Relaxed point defects in Ga2Cd4HgSe8 (P2)

Each is one defect in a periodic cell, named by the atoms that it adds and removes. Nearby atoms may have rearranged, and its site needn't be the most stable one. Unless it was free, the lattice is the bulk crystal's, which may come from another functional.

One Ga vacancy (Cd16Ga7Hg4Se32, net moment 1 μB), relaxed in r2SCAN+rVV10:
59
Lattice="0.0083 0 -12.0956 -0.0041 -11.4643 6.0478 -11.772 -22.9286 18.0902" pbc="T T T"
Se -1.433 -4.279 -7.608
Hg -0.323 -5.824 -5.783
Se -1.418 -12.488 -4.599
Se -1.444 -7.658 -4.339
Cd -3.01 -5.957 -3.184
Ga -3.006 -11.457 -3.093
Se -1.484 -9.979 -1.932
Se -1.504 -4.297 -1.691
Se -4.444 -12.561 -1.531
Cd -2.92 -14.112 -0.096
Cd -3.031 -8.977 -0.125
Hg -5.918 -17.073 -0.03
Hg -0.27 -5.439 0.221
Se -1.44 -12.522 1.371
Se -4.396 -15.642 1.505
Se -1.372 -7.472 1.491
Se -4.54 -10.26 1.559
Cd -5.923 -13.976 2.942
Ga -2.909 -11.464 2.938
Ga -5.942 -20.311 2.95
Cd -2.907 -5.862 2.982
Cd -8.871 -17.395 3.06
Se -7.289 -21.693 4.408
Se -4.621 -18.857 4.412
Se -7.46 -15.625 4.411
Se -1.415 -10.188 4.383
Se -4.35 -12.564 4.498
Hg -5.81 -16.938 5.909
Cd -8.868 -25.519 5.958
Cd -2.819 -14.074 5.96
Cd -3.013 -8.843 6.033
Cd -8.763 -20.269 6.069
Se -7.456 -23.911 7.477
Se -7.072 -18.798 7.526
Se -4.295 -15.639 7.544
Se -10.216 -27.16 7.569
Se -4.634 -10.284 7.565
Se -10.227 -21.086 8.204
Cd -11.744 -25.476 9.027
Ga -5.852 -20.28 9.031
Cd -8.807 -17.414 8.973
Cd -5.919 -14.078 9.007
Ga -8.744 -22.838 9.176
Se -7.056 -21.742 10.549
Se -4.543 -18.815 10.478
Se -7.472 -15.71 10.476
Se -10.488 -30.333 10.568
Se -10.361 -23.891 10.605
Cd -8.802 -20.342 11.932
Cd -8.965 -25.571 12.058
Se -7.444 -24.038 13.532
Se -10.319 -27.246 13.576
Se -10.393 -21.644 13.62
Se -7.301 -18.852 13.6
Cd -11.727 -25.489 15.007
Ga -8.876 -22.904 15.074
Se -10.328 -30.856 15.958
Se -10.377 -23.928 16.641
Ga -11.741 -31.746 21.122
